Relaxed structures from a DFT study of the reaction Si-C + NH3 → Si-NH2 + H-C of one molecule with one Si-C bond in hydrogenated amorphous silicon carbonitride (SiCN:H) with 21% H (modelled as Si46N32C26H28)

They can include metastable forms, forms that only their symmetry keeps from distorting, and reference structures, such as a clean host or a free molecule. Many lattices were held, and may come from another functional. Learned potentials proposed many of the starting structures, and made any amorphous part.

A cell of the film with the gas or its products, at a minimum along the reaction's path (26 C, 31 H, 33 N and 46 Si atoms), relaxed in r2SCAN+rVV10:
136
Lattice="10.6766 -0.1583 -0.1676 -0.1569 11.6929 0.0446 -0.16 0.0459 11.3852" pbc="T T T"
H 2.241 1.514 0.217
H 10.019 2.42 0.15
H 9.224 3.851 0.155
Si 6.58 5.23 0.175
H 1.875 7.701 0.192
Si 3.762 9.618 0.175
C 6.722 11.238 0.176
C 3.695 11.412 0.3
H 7.475 0.432 0.428
H 1.238 4.79 0.396
N 5.647 6.731 0.44
Si 4.737 3.05 0.495
N 9.339 2.976 0.671
H 1.445 11.132 0.779
H 10.534 7.046 1.231
C 9.487 7.377 1.246
H 7.035 3.19 1.339
C 6.189 3.896 1.357
Si 9.372 9.192 1.425
H 9.804 3.239 1.54
N 4.919 9.145 1.526
H 9.883 0.692 1.695
N 3.897 2.182 1.747
Si 6.182 10.385 1.795
H 8.946 6.731 1.936
Si 5.009 7.447 1.937
Si 3.986 0.458 2.006
H 2.63 8.102 1.962
Si 1.065 11.2 2.187
H 2.634 6.391 2.287
H 0.579 1.868 2.401
H 5.957 4.152 2.393
C 7.775 9.581 2.371
N 0.115 9.771 2.439
C 0.093 0.892 2.504
C 3.162 7.325 2.519
H 6.296 0.917 2.6
H 3.946 2.704 2.628
H 6.946 6.117 2.675
C 5.671 0.075 2.955
H 3.854 4.873 2.974
H 8.092 10.393 3.062
N 2.556 11.541 3.119
C 6.296 6.79 3.249
Si 7.407 8.314 3.692
H 1.407 4.405 3.789
Si 10.42 9.014 3.832
H 8.584 1.982 4.047
N 3.932 4.898 3.988
Si 10.297 0.451 4.077
N 9.08 7.923 4.234
H 0.978 8.436 4.218
N 8.718 1.025 4.375
Si 2.95 7.737 4.359
Si 5.241 5.899 4.643
H 1.456 2.029 4.657
N 10.019 10.448 4.656
H 6.257 2.049 4.771
Si 2.347 4.994 4.785
Si 2.987 11.235 4.799
Si 5.885 0.62 4.948
N 6.482 9.183 4.879
N 4.402 7.255 5.145
C 3.305 9.441 5.077
N 0.688 1.662 5.219
N 1.82 6.641 5.18
H 7.551 6.602 5.58
Si 4.939 8.777 5.573
N 4.283 0.554 5.687
Si 8.796 7.334 5.846
N 1.774 11.2 5.989
Si 8.658 0.908 6.101
H 9.484 3.057 6.117
H 2.11 3.042 6.176
C 2.503 4.043 6.338
Si 10.004 9.911 6.33
C 7.099 -0.028 6.415
C 5.574 5.289 6.393
Si 7.026 9.765 6.441
H 6.529 4.765 6.556
N 9.973 6.33 6.623
Si 0.887 7.137 6.567
N 0.666 8.867 6.584
Si 2.186 9.671 6.563
Si 1.068 0.756 6.651
N 8.828 2.536 6.702
C 10.084 -0.063 6.933
C 8.572 8.896 6.913
Si 4.302 4.035 7.027
H 7.715 6.067 7.28
C 5.57 8.896 7.322
Si 4.15 1.057 7.475
N 4.982 2.552 7.648
Si 5.593 6.922 7.691
Si 2.072 4.793 8.035
C 2.216 1.064 8.162
C 1.471 6.533 8.237
C 7.357 6.579 8.169
Si 6.979 0.381 8.275
C 2.807 9.592 8.308
Si 8.942 2.779 8.412
Si 10.257 6.055 8.387
N 3.663 4.628 8.455
Si 8.26 8.11 8.592
Si 4.622 9.864 8.595
C 5.201 -0.026 8.711
Si 9.869 -0.025 8.729
N 7.387 2.024 8.847
N 9.145 4.506 8.758
N 10.155 1.659 9.086
Si 1.966 11.083 9.092
N 8.104 11.126 9.116
Si 5.87 2.759 9.244
C 4.443 6.98 9.232
Si 2.633 7.82 9.184
N 1.279 3.906 9.268
Si 7.661 5.221 9.338
Si 1.172 2.193 9.379
C 9.823 7.545 9.503
N 0.34 10.741 9.49
C 6.077 4.467 9.829
Si 4.405 5.21 9.799
C 7.314 8.461 10.215
N 4.721 9.39 10.28
Si 5.565 7.905 10.438
Si 0.083 9.253 10.403
Si 5.144 0.282 10.625
N 5.108 2.023 10.621
Si 7.782 10.228 10.574
Si 1.921 3.954 10.935
C 1.935 8.583 10.895
N 1.639 2.263 11.027
N 7.966 5.716 10.966
Si 8.633 7.272 10.953
N 3.587 4.395 11.156
N 9.415 9.858 11.222

A cell of the film after the reaction (26 C, 31 H, 33 N and 46 Si atoms), relaxed in r2SCAN+rVV10:
136
Lattice="10.6766 -0.1583 -0.1676 -0.1569 11.6929 0.0446 -0.16 0.0459 11.3852" pbc="T T T"
N 9.525 10.028 0.022
Si 6.599 5.194 0.199
Si 3.756 9.557 0.216
C 6.674 11.184 0.224
H 1.818 7.805 0.323
C 3.66 11.358 0.314
H 7.422 0.375 0.492
Si 4.724 2.991 0.523
N 5.639 6.662 0.497
H 1.255 4.523 0.558
H 1.439 11.022 0.805
C 9.555 7.336 1.216
H 7.019 3.094 1.332
C 6.201 3.829 1.364
Si 9.322 9.148 1.47
H -0.088 7.227 1.627
N 4.895 9.074 1.57
H 9.871 0.568 1.656
N 3.86 2.123 1.757
H 8.908 6.687 1.809
Si 6.16 10.302 1.846
Si 3.951 0.393 2.025
Si 4.99 7.373 1.988
H 2.614 8.024 2.018
Si 1.036 11.104 2.211
H 2.621 6.308 2.325
H 0.525 1.794 2.39
H 5.995 4.062 2.412
C 7.743 9.482 2.445
C 0.059 0.807 2.491
N 0.101 9.671 2.484
H 6.268 0.838 2.633
H 3.867 2.652 2.636
C 3.142 7.242 2.572
H 6.904 6.005 2.731
C 5.635 0 2.982
H 3.876 4.802 3.016
H 8.054 10.287 3.146
N 2.529 11.46 3.137
C 6.27 6.692 3.305
Si 7.399 8.19 3.748
H 1.406 4.297 3.825
Si 10.408 8.902 3.872
N 3.929 4.81 4.032
Si 10.258 0.344 4.064
H 8.518 1.839 4.069
N 9.086 7.785 4.289
H 0.985 8.361 4.268
N 8.663 0.87 4.357
Si 2.897 7.644 4.412
H 1.368 1.999 4.665
Si 5.22 5.823 4.707
N 9.991 10.348 4.673
H 6.245 1.944 4.807
Si 2.333 4.923 4.809
Si 2.955 11.14 4.817
N 6.428 9.055 4.901
Si 5.851 0.519 4.961
C 3.271 9.35 5.12
N 0.622 1.578 5.216
N 1.76 6.548 5.217
N 4.339 7.147 5.216
H 7.616 6.375 5.603
Si 4.893 8.671 5.616
N 4.247 0.474 5.692
Si 8.823 7.148 5.924
N 1.733 11.107 5.993
Si 8.603 0.746 6.086
H 9.345 2.919 6.083
H 2.148 2.991 6.275
Si 9.959 9.803 6.344
C 2.536 4.005 6.369
Si 6.988 9.64 6.444
C 5.593 5.243 6.47
C 6.893 11.532 6.475
Si 1.027 0.67 6.634
N 8.686 2.381 6.647
H 6.55 4.719 6.619
N 0.625 8.771 6.625
Si 2.142 9.592 6.605
Si 0.873 7.041 6.664
N 10.009 6.132 6.782
C 8.53 8.778 6.884
C 9.901 11.519 7.001
Si 4.33 3.972 7.07
H 7.757 6.072 7.341
C 5.534 8.815 7.359
Si 4.124 0.999 7.455
N 4.988 2.472 7.635
Si 5.627 6.881 7.769
Si 2.156 4.801 8.027
C 2.191 1.07 8.1
C 7.416 6.572 8.243
Si 6.929 0.253 8.29
Si 8.782 2.62 8.349
C 1.558 6.504 8.282
C 2.762 9.573 8.36
Si 10.413 5.356 8.493
N 3.67 4.455 8.554
Si 8.264 8.183 8.643
Si 4.59 9.79 8.633
Si 9.843 -0.049 8.75
N 8.967 4.276 8.691
C 4.993 11.591 8.777
N 7.302 1.882 8.872
N 10.084 1.65 9.014
H -0.007 7.805 9.075
Si 1.992 11.135 9.139
N 8.091 11.058 9.146
N 1.108 3.987 9.195
Si 1.081 2.194 9.261
Si 5.823 2.681 9.258
Si 7.618 5.15 9.348
C 4.458 6.924 9.294
Si 2.634 7.812 9.254
C 9.879 8.12 9.488
N 0.392 10.973 9.672
Si 4.412 5.161 9.848
C 6.06 4.389 9.855
N 10.344 5.802 10.275
C 7.368 8.415 10.289
N 4.721 9.318 10.32
Si 5.622 7.855 10.504
N 5.059 1.963 10.639
Si 0.052 9.561 10.607
Si 7.768 10.196 10.643
Si 5.113 0.219 10.653
H 0.557 6.382 10.713
H 10.215 4.933 10.795
N 1.668 2.203 10.858
Si 8.949 7.095 10.852
Si 1.937 3.865 10.958
N 7.944 5.687 10.952
C 1.926 8.634 10.983
N 3.567 4.356 11.206
H 2.166 1.447 11.325

A cell of the film with the gas or its products, at a minimum along the reaction's path (26 C, 31 H, 33 N and 46 Si atoms), relaxed in r2SCAN+rVV10:
136
Lattice="10.6766 -0.1583 -0.1676 -0.1569 11.6929 0.0446 -0.16 0.0459 11.3852" pbc="T T T"
H 1.853 7.656 0.144
Si 3.744 9.561 0.134
H 2.278 1.48 0.212
Si 6.68 5.163 0.15
C 6.673 11.177 0.199
N 5.775 6.658 0.393
C 3.681 11.353 0.351
H 7.423 0.353 0.507
Si 4.761 3.028 0.513
H 1.276 4.752 0.489
H 1.359 11.265 0.808
C 9.543 7.399 1.241
H 7.062 3.092 1.341
C 6.257 3.843 1.348
H -0.08 7.248 1.356
Si 9.322 9.21 1.41
N 4.862 8.985 1.526
H 2.743 7.03 1.557
H 9.758 0.858 1.742
N 3.931 2.155 1.764
Si 6.098 10.294 1.803
Si 5.107 7.238 1.894
Si 3.939 0.433 2.035
H 9.053 6.735 1.951
H 1.666 8.56 2.102
H 3.303 5.603 2.232
Si 0.93 11.393 2.198
H 3.287 9.028 2.328
H 6.065 4.12 2.388
C 3.386 6.675 2.368
C 7.706 9.522 2.351
C -0.025 1.072 2.543
H 0.426 2.067 2.476
N -0.041 9.959 2.474
H 6.232 0.813 2.616
H 3.98 2.647 2.66
H 7.108 6.049 2.744
N 2.364 8.845 2.785
C 5.596 -0.014 2.99
H 8.009 10.352 3.027
H 4.034 4.504 3.185
H 2.102 9.732 3.187
N 2.452 11.646 3.169
C 6.378 6.691 3.256
Si 7.365 8.278 3.699
H 1.534 4.319 3.779
Si 10.285 9.113 3.849
Si 10.22 0.526 4.122
H 8.51 2.051 4.149
Si 2.939 7.657 4.103
N 4.06 4.68 4.181
N 9.021 7.959 4.241
H 0.796 8.527 4.307
N 8.637 1.074 4.415
H 6.22 2.013 4.746
H 1.38 2.098 4.704
Si 5.275 5.861 4.67
N 9.922 10.521 4.705
Si 2.399 4.964 4.804
N 4.405 7.269 4.94
N 6.452 9.162 4.877
Si 2.958 11.272 4.857
Si 5.845 0.596 4.979
N 1.815 6.642 5.069
C 3.294 9.462 5.118
N 0.632 1.698 5.268
Si 4.889 8.753 5.539
H 7.552 6.591 5.599
N 4.245 0.598 5.724
Si 8.787 7.345 5.847
N 1.722 11.213 6.016
Si 8.606 0.898 6.14
H 9.44 3.038 6.13
H 2.107 3.054 6.224
C 7.056 -0.055 6.438
C 2.473 4.063 6.397
Si 6.989 9.734 6.439
Si 9.984 9.926 6.366
C 5.531 5.361 6.463
Si 0.904 7.146 6.499
H 6.482 4.835 6.638
N 9.985 6.339 6.584
N 0.646 8.877 6.614
Si 2.17 9.672 6.558
Si 1.029 0.775 6.682
N 8.785 2.527 6.725
C 8.55 8.898 6.924
C 10.049 -0.049 6.975
Si 4.282 4.054 7.06
H 7.705 6.077 7.286
C 5.533 8.855 7.31
Si 4.128 1.075 7.499
N 4.98 2.562 7.661
Si 5.59 6.929 7.731
Si 2.067 4.792 8.086
C 2.196 1.079 8.187
C 1.485 6.541 8.191
C 7.361 6.578 8.188
Si 6.955 0.366 8.298
Si 10.271 6.061 8.342
C 2.792 9.593 8.318
Si 8.938 2.775 8.424
N 3.655 4.599 8.516
Si 8.265 8.104 8.596
Si 4.608 9.849 8.586
C 5.175 -0.036 8.729
N 9.164 4.505 8.703
Si 9.846 -0.014 8.766
N 7.382 2.006 8.869
N 10.143 1.669 9.122
Si 1.938 11.079 9.069
N 8.081 11.122 9.143
Si 2.621 7.809 9.165
Si 5.869 2.746 9.251
N 1.272 3.927 9.336
Si 7.702 5.205 9.328
C 4.434 6.965 9.26
Si 1.158 2.208 9.424
C 9.836 7.539 9.486
N 0.325 10.744 9.499
C 6.109 4.45 9.829
Si 4.426 5.198 9.838
C 7.329 8.434 10.219
N 4.738 9.367 10.277
Si 5.591 7.875 10.432
Si 0.067 9.245 10.385
Si 5.113 0.255 10.648
N 5.107 1.998 10.633
Si 7.761 10.203 10.579
Si 8.667 7.236 10.95
C 1.917 8.563 10.878
Si 1.946 3.938 10.992
N 8.067 5.654 10.962
N 1.667 2.247 11.056
N 3.62 4.376 11.198
N 9.4 9.856 11.208

A cell of the film with the gas or its products, at a minimum along the reaction's path (26 C, 31 H, 33 N and 46 Si atoms), relaxed in r2SCAN+rVV10:
136
Lattice="10.6766 -0.1583 -0.1676 -0.1569 11.6929 0.0446 -0.16 0.0459 11.3852" pbc="T T T"
H 1.795 7.633 0.044
H 2.348 1.428 0.15
Si 6.634 5.183 0.172
C 6.695 11.202 0.191
Si 3.624 9.571 0.28
N 5.689 6.652 0.429
C 3.701 11.386 0.361
H 7.447 0.394 0.453
Si 4.759 3.035 0.513
H 1.244 4.682 0.489
H 1.316 11.428 0.811
C 9.56 7.437 1.239
H 7.06 3.107 1.33
H -0.063 7.297 1.315
C 6.249 3.849 1.359
Si 9.341 9.255 1.401
N 5.01 9.023 1.515
H 1.48 9.443 1.618
H 2.619 6.904 1.684
N 2.49 9.307 1.748
H 9.753 0.918 1.764
N 3.927 2.19 1.776
Si 6.155 10.323 1.801
Si 5.117 7.344 1.936
Si 3.966 0.473 2.028
H 9.102 6.769 1.968
H 2.556 8.333 2.012
Si 0.932 11.5 2.216
H 6.061 4.107 2.404
C 7.757 9.57 2.381
C 3.34 6.891 2.513
N -0.018 10.035 2.45
H 6.252 0.856 2.631
C -0.045 1.145 2.582
H 0.383 2.15 2.55
H 2.782 9.831 2.575
H 4.002 2.671 2.674
H 3.324 5.829 2.705
H 7.066 6.054 2.747
C 5.623 0.017 2.99
N 2.62 0.01 3.119
H 8.08 10.373 3.075
H 4.059 4.425 3.203
C 6.368 6.713 3.282
Si 7.406 8.297 3.699
H 1.544 4.27 3.786
Si 10.378 9.091 3.809
H 0.943 8.453 4.016
Si 10.213 0.518 4.137
H 8.489 2.015 4.139
N 4.06 4.676 4.186
N 9.079 7.954 4.24
Si 2.951 7.626 4.296
N 8.625 1.046 4.429
H 1.374 2.083 4.711
Si 5.301 5.833 4.711
N 9.969 10.491 4.676
H 6.195 2.016 4.791
Si 2.4 4.884 4.838
Si 2.942 11.257 4.804
N 6.461 9.154 4.883
Si 5.85 0.582 4.974
C 3.266 9.402 4.985
N 1.819 6.556 5.13
N 4.41 7.208 5.079
N 0.635 1.677 5.282
Si 4.906 8.742 5.543
H 7.54 6.607 5.578
N 4.25 0.515 5.721
Si 8.785 7.336 5.842
N 1.73 11.171 5.982
Si 8.598 0.889 6.15
H 9.453 3.017 6.151
H 2.134 2.97 6.261
Si 9.966 9.9 6.332
C 7.05 -0.061 6.444
C 2.478 3.988 6.415
C 5.554 5.296 6.488
Si 0.867 7.077 6.513
N 0.633 8.819 6.482
Si 2.153 9.626 6.504
Si 6.983 9.733 6.454
N 9.945 6.3 6.592
Si 1.036 0.73 6.674
N 8.785 2.515 6.739
H 6.497 4.766 6.69
C 10.045 -0.076 6.949
C 8.542 8.881 6.923
Si 4.283 4.014 7.082
H 7.686 6.072 7.288
C 5.515 8.862 7.316
Si 4.123 1.026 7.508
N 4.964 2.523 7.676
Si 5.568 6.906 7.74
Si 2.05 4.752 8.088
C 2.19 1.028 8.175
C 1.446 6.493 8.188
C 7.334 6.565 8.19
Si 6.937 0.352 8.3
C 2.773 9.548 8.251
Si 8.926 2.755 8.443
Si 10.231 6.028 8.357
N 3.642 4.589 8.519
Si 8.22 8.092 8.6
Si 4.574 9.824 8.628
Si 9.833 -0.045 8.742
N 9.138 4.489 8.74
C 5.006 11.633 8.784
N 7.37 1.992 8.878
N 10.137 1.633 9.117
Si 2.589 7.78 9.129
Si 1.922 11.021 9.05
N 8.067 11.102 9.118
Si 5.86 2.736 9.267
N 1.258 3.883 9.331
C 4.412 6.961 9.262
Si 1.156 2.163 9.414
Si 7.674 5.207 9.353
N 0.298 10.695 9.443
C 9.779 7.513 9.471
C 6.086 4.447 9.844
Si 4.404 5.199 9.844
C 7.281 8.441 10.231
Si 0.041 9.194 10.326
N 4.639 9.368 10.328
Si 5.522 7.904 10.479
N 5.106 1.996 10.644
Si 7.749 10.204 10.57
Si 5.107 0.245 10.654
C 1.852 8.521 10.744
N 1.688 2.198 11.039
Si 1.936 3.894 10.988
N 8.018 5.683 10.987
Si 8.631 7.261 10.963
N 3.598 4.375 11.204
N 9.396 9.847 11.177

A cell of the film after the reaction (26 C, 31 H, 33 N and 46 Si atoms), relaxed in r2SCAN+rVV10:
136
Lattice="10.6766 -0.1583 -0.1676 -0.1569 11.6929 0.0446 -0.16 0.0459 11.3852" pbc="T T T"
N 9.571 9.83 -0.095
Si 6.74 5.169 0.141
Si 3.757 9.565 0.203
C 6.69 11.169 0.247
H 2.259 1.471 0.253
H 1.829 7.765 0.308
N 5.952 6.708 0.383
C 3.694 11.369 0.364
Si 4.819 2.992 0.51
H 7.433 0.351 0.552
H 1.39 4.763 0.552
H 3.267 6.572 0.693
H 1.419 11.121 0.885
C 6.292 3.854 1.344
H 10.547 7.053 1.257
C 9.497 7.377 1.275
H 7.106 3.113 1.365
H 4.011 5.267 1.488
Si 9.333 9.182 1.474
N 4.881 8.986 1.562
H 9.841 0.715 1.744
C 3.66 6.276 1.67
N 3.976 2.156 1.783
Si 5.208 7.259 1.852
Si 6.115 10.288 1.851
H 8.971 6.72 1.966
Si 3.969 0.43 2.071
H 3.044 8.543 2.299
Si 1.018 11.256 2.281
H 0.5 1.941 2.441
H 6.075 4.142 2.376
H 2.831 6.299 2.352
C 7.73 9.532 2.408
C 0.041 0.954 2.566
H 1.406 8.675 2.573
N 0.014 9.843 2.554
H 6.279 0.807 2.654
H 4.045 2.68 2.661
H 7.116 6.019 2.82
N 2.26 8.198 2.843
C 5.623 -0.006 3.022
H 3.692 4.775 3.115
H 8.021 10.366 3.083
N 2.515 11.58 3.21
C 6.383 6.7 3.273
Si 7.383 8.278 3.739
H 1.287 4.602 3.924
Si 10.286 9.121 3.943
Si 10.233 0.528 4.146
N 3.845 4.855 4.112
H 8.535 2.07 4.158
N 9.042 7.952 4.298
N 8.65 1.091 4.425
Si 2.718 8.01 4.457
H 0.826 8.637 4.528
Si 5.122 5.97 4.583
H 1.393 2.097 4.736
N 4.328 7.448 4.666
H 6.218 2.03 4.774
N 9.903 10.538 4.763
Si 2.281 5.11 4.91
N 6.463 9.174 4.908
Si 2.926 11.299 4.913
Si 5.834 0.614 5.006
N 0.622 1.731 5.294
N 1.837 6.778 5.345
C 3.264 9.55 5.313
Si 4.888 8.793 5.524
H 7.561 6.596 5.619
N 4.233 0.626 5.753
Si 8.781 7.359 5.909
H 9.438 3.069 6.122
N 1.69 11.276 6.077
Si 8.6 0.927 6.154
H 1.995 3.125 6.225
C 2.416 4.103 6.431
C 5.416 5.46 6.381
Si 9.959 9.975 6.437
C 7.056 -0.038 6.458
H 6.403 4.978 6.463
Si 6.977 9.752 6.472
Si 1.004 0.835 6.74
N 8.786 2.563 6.724
N 9.976 6.391 6.688
Si 0.872 7.239 6.703
Si 2.137 9.783 6.733
N 0.626 8.964 6.786
C 10.028 -0.002 7.026
Si 4.246 4.089 7.045
C 8.533 8.926 6.962
H 7.675 6.082 7.286
C 5.498 8.868 7.317
Si 4.124 1.106 7.529
N 4.97 2.603 7.668
Si 5.562 6.961 7.744
Si 2.057 4.829 8.136
C 2.196 1.115 8.243
C 7.34 6.591 8.188
Si 6.972 0.376 8.323
C 1.465 6.567 8.333
Si 8.949 2.8 8.423
Si 10.263 6.074 8.44
C 2.784 9.649 8.448
N 3.662 4.673 8.491
Si 8.27 8.116 8.619
Si 4.603 9.867 8.63
C 5.19 -0.022 8.75
N 9.183 4.524 8.705
Si 9.849 0.025 8.819
N 7.398 2.021 8.857
N 10.144 1.712 9.148
Si 5.888 2.753 9.248
Si 1.963 11.148 9.223
N 8.093 11.15 9.196
Si 7.714 5.215 9.314
C 4.446 6.984 9.312
Si 2.617 7.833 9.28
N 1.296 3.942 9.387
Si 1.157 2.232 9.466
C 9.834 7.575 9.533
N 0.326 10.802 9.582
C 6.137 4.453 9.821
Si 4.46 5.189 9.825
C 7.352 8.468 10.215
N 4.749 9.381 10.323
Si 5.634 7.904 10.442
Si 0.072 9.287 10.452
N 5.175 1.976 10.64
Si 7.785 10.217 10.626
Si 5.148 0.239 10.67
N 8.126 5.637 10.938
Si 1.986 3.92 11.023
Si 8.662 7.244 10.972
C 1.915 8.603 10.972
N 1.641 2.242 11.108
N 3.678 4.27 11.111

A cell of the film with the gas or its products, at a minimum along the reaction's path (26 C, 31 H, 33 N and 46 Si atoms), relaxed in r2SCAN+rVV10:
136
Lattice="10.6766 -0.1583 -0.1676 -0.1569 11.6929 0.0446 -0.16 0.0459 11.3852" pbc="T T T"
H 2.198 1.431 0.215
Si 6.534 5.192 0.178
H 1.825 7.665 0.214
Si 3.712 9.578 0.187
C 6.668 11.199 0.185
C 3.644 11.372 0.318
H 7.423 0.389 0.444
Si 4.664 3.003 0.506
H 1.154 4.689 0.46
N 5.598 6.682 0.453
H 1.392 11.104 0.79
H 10.495 7.022 1.249
C 9.447 7.346 1.264
C 6.104 3.874 1.368
Si 9.329 9.162 1.437
H 6.923 3.15 1.481
N 4.868 9.104 1.53
H 9.832 0.625 1.685
N 3.853 2.126 1.769
Si 6.131 10.339 1.802
Si 3.934 0.403 2.024
H 8.913 6.703 1.96
Si 4.978 7.412 1.959
H 2.579 7.998 1.981
Si 1.015 11.166 2.198
H 5.771 4.209 2.348
H 2.649 6.286 2.31
H 0.487 1.85 2.397
C 7.741 9.574 2.381
C 0.031 0.86 2.509
C 3.143 7.24 2.533
N 0.072 9.737 2.453
H 6.242 0.861 2.636
H 3.868 2.657 2.646
H 6.957 6.208 2.601
C 5.618 0.012 2.977
H 3.877 4.772 3.05
H 8.055 10.404 3.048
N 2.506 11.485 3.137
C 6.285 6.814 3.227
H 7.538 4.51 3.597
Si 7.367 8.311 3.698
H 1.456 4.36 3.802
Si 10.383 8.959 3.843
Si 10.249 0.397 4.086
H 8.586 1.949 4.094
N 3.976 4.801 4.064
H 6.499 3.369 4.207
N 9.029 7.885 4.249
H 0.918 8.35 4.226
N 8.669 0.976 4.393
N 6.909 4.296 4.371
Si 2.986 7.639 4.376
H 1.394 2.002 4.671
Si 5.378 5.763 4.669
N 9.977 10.397 4.667
H 6.197 1.923 4.806
Si 2.377 4.937 4.825
Si 2.944 11.154 4.811
N 6.454 9.172 4.901
Si 5.832 0.502 4.973
N 4.469 7.174 5.09
C 3.272 9.354 5.101
N 0.638 1.608 5.231
H 7.474 4.188 5.221
N 1.839 6.584 5.22
H 7.499 6.57 5.612
Si 4.921 8.7 5.579
N 4.236 0.477 5.707
Si 8.755 7.299 5.861
N 1.729 11.133 5.997
Si 8.613 0.846 6.121
H 9.547 2.918 6.17
H 2.075 2.987 6.221
Si 9.966 9.857 6.342
C 2.445 3.995 6.387
C 5.472 5.306 6.525
Si 6.984 9.713 6.475
C 6.898 11.61 6.487
N 9.931 6.28 6.623
Si 0.858 7.078 6.577
N 0.622 8.809 6.595
Si 2.145 9.604 6.573
Si 1.029 0.697 6.657
N 8.781 2.493 6.703
H 6.394 4.77 6.8
C 10.042 -0.115 6.945
C 8.533 8.85 6.938
Si 4.227 4.014 7.091
H 7.65 6.052 7.309
C 5.522 8.844 7.344
Si 4.1 1.014 7.488
N 4.928 2.516 7.657
Si 5.524 6.885 7.747
Si 1.999 4.74 8.084
C 2.165 1.018 8.168
C 7.302 6.551 8.21
Si 6.927 0.339 8.295
C 1.416 6.487 8.261
C 2.757 9.543 8.323
Si 8.89 2.736 8.427
Si 10.202 6.013 8.398
N 3.577 4.546 8.537
Si 8.213 8.072 8.621
Si 4.572 9.821 8.605
Si 9.818 -0.073 8.741
N 9.084 4.464 8.753
C 4.991 11.627 8.769
N 7.331 1.989 8.857
N 10.097 1.611 9.091
Si 1.913 11.035 9.092
N 8.052 11.084 9.133
Si 2.576 7.776 9.21
Si 5.812 2.726 9.255
N 1.191 3.863 9.312
C 4.372 6.94 9.275
Si 1.111 2.145 9.4
Si 7.615 5.179 9.362
C 9.774 7.501 9.524
N 0.291 10.695 9.5
C 6.018 4.434 9.843
Si 4.336 5.174 9.848
C 7.265 8.416 10.246
N 4.677 9.358 10.294
Si 0.035 9.21 10.42
Si 5.51 7.866 10.464
Si 5.087 0.241 10.637
N 5.059 1.984 10.637
Si 7.734 10.183 10.591
C 1.883 8.545 10.915
N 1.608 2.193 11.035
Si 1.85 3.89 10.976
N 7.931 5.656 10.996
Si 8.588 7.217 10.976
N 3.515 4.355 11.208
N 9.37 9.825 11.234

A cell of the film with the gas or its products, at a minimum along the reaction's path (26 C, 31 H, 33 N and 46 Si atoms), relaxed in r2SCAN+rVV10:
136
Lattice="10.6766 -0.1583 -0.1676 -0.1569 11.6929 0.0446 -0.16 0.0459 11.3852" pbc="T T T"
H 2.154 1.439 0.243
Si 6.522 5.169 0.192
H 1.805 7.642 0.209
Si 3.69 9.561 0.194
C 6.648 11.173 0.194
C 3.626 11.354 0.326
H 1.159 4.707 0.434
H 7.404 0.363 0.45
Si 4.66 2.99 0.513
N 5.584 6.666 0.463
H 1.367 11.101 0.797
H 10.474 6.998 1.255
C 9.427 7.327 1.269
H 6.946 3.092 1.365
C 6.13 3.83 1.374
Si 9.304 9.142 1.441
N 4.848 9.082 1.545
H 9.789 0.623 1.691
N 3.832 2.126 1.771
Si 6.107 10.324 1.817
Si 3.914 0.4 2.028
H 8.889 6.685 1.966
Si 4.94 7.386 1.956
H 2.561 8.037 1.975
Si 0.981 11.173 2.203
H 2.566 6.327 2.307
H 0.436 1.854 2.401
H 5.908 4.075 2.416
C 7.704 9.525 2.389
C -0.009 0.859 2.51
C 3.092 7.262 2.536
N 0.041 9.736 2.456
H 6.222 0.856 2.626
H 8.794 4.206 2.622
H 3.884 2.647 2.652
H 6.875 6.064 2.685
C 5.596 0.014 2.978
H 3.787 4.814 2.994
H 8.02 10.336 3.08
N 2.475 11.498 3.139
C 6.229 6.732 3.27
N 8.897 3.994 3.616
Si 7.34 8.259 3.711
H 1.354 4.343 3.81
Si 10.349 8.971 3.848
H 9.841 4.293 3.867
N 3.868 4.837 4.008
Si 10.201 0.414 4.09
H 8.593 2.003 4.112
H 8.266 4.624 4.112
H 0.908 8.388 4.226
N 9.012 7.87 4.252
N 8.637 1.008 4.4
Si 2.879 7.682 4.373
H 1.392 1.956 4.663
Si 5.172 5.842 4.665
N 9.938 10.401 4.671
H 6.175 1.998 4.792
Si 2.288 4.939 4.81
Si 2.913 11.183 4.817
N 6.413 9.122 4.9
Si 5.816 0.567 4.97
C 3.236 9.386 5.09
N 0.618 1.607 5.228
N 1.748 6.584 5.193
N 4.33 7.198 5.163
H 7.491 6.538 5.597
Si 4.869 8.721 5.591
N 4.21 0.497 5.708
Si 8.73 7.283 5.866
N 1.699 11.141 6.005
Si 8.583 0.86 6.115
H 9.331 3.039 6.113
H 2.04 2.987 6.191
Si 9.93 9.861 6.344
C 2.436 3.985 6.36
C 5.507 5.232 6.415
Si 6.955 9.708 6.462
C 6.87 11.608 6.48
H 6.461 4.707 6.58
N 9.905 6.269 6.636
Si 0.818 7.08 6.584
N 0.593 8.81 6.596
Si 2.114 9.613 6.576
Si 0.992 0.702 6.66
N 8.748 2.479 6.735
C 8.502 8.839 6.935
C 10.01 -0.115 6.952
Si 4.236 3.976 7.05
H 7.649 6.006 7.306
C 5.501 8.836 7.342
Si 4.078 0.999 7.494
N 4.915 2.493 7.67
Si 5.527 6.864 7.717
Si 2.005 4.732 8.059
C 2.143 1.006 8.175
C 7.29 6.517 8.195
Si 6.91 0.323 8.296
C 1.403 6.474 8.253
C 2.736 9.532 8.323
Si 8.879 2.721 8.437
Si 10.188 5.991 8.406
N 3.597 4.568 8.479
Si 8.193 8.049 8.615
Si 4.551 9.805 8.614
Si 9.797 -0.083 8.747
N 9.083 4.45 8.772
C 4.973 11.609 8.777
N 7.32 1.963 8.883
N 10.084 1.598 9.11
Si 1.889 11.023 9.095
N 8.033 11.064 9.134
Si 2.563 7.762 9.203
Si 5.802 2.7 9.265
N 1.212 3.848 9.292
C 4.374 6.921 9.255
Si 1.099 2.132 9.404
Si 7.605 5.158 9.367
C 9.756 7.483 9.523
N 0.269 10.68 9.504
Si 4.338 5.153 9.823
C 6.012 4.409 9.852
C 7.247 8.396 10.239
N 4.652 9.331 10.301
Si 0.014 9.194 10.42
Si 5.497 7.845 10.461
Si 5.069 0.223 10.645
N 5.041 1.964 10.644
Si 7.713 10.164 10.591
C 1.865 8.525 10.913
N 1.593 2.198 11.039
Si 1.851 3.887 10.961
N 7.913 5.644 10.999
Si 8.571 7.204 10.977
N 3.518 4.34 11.182
N 9.346 9.802 11.237
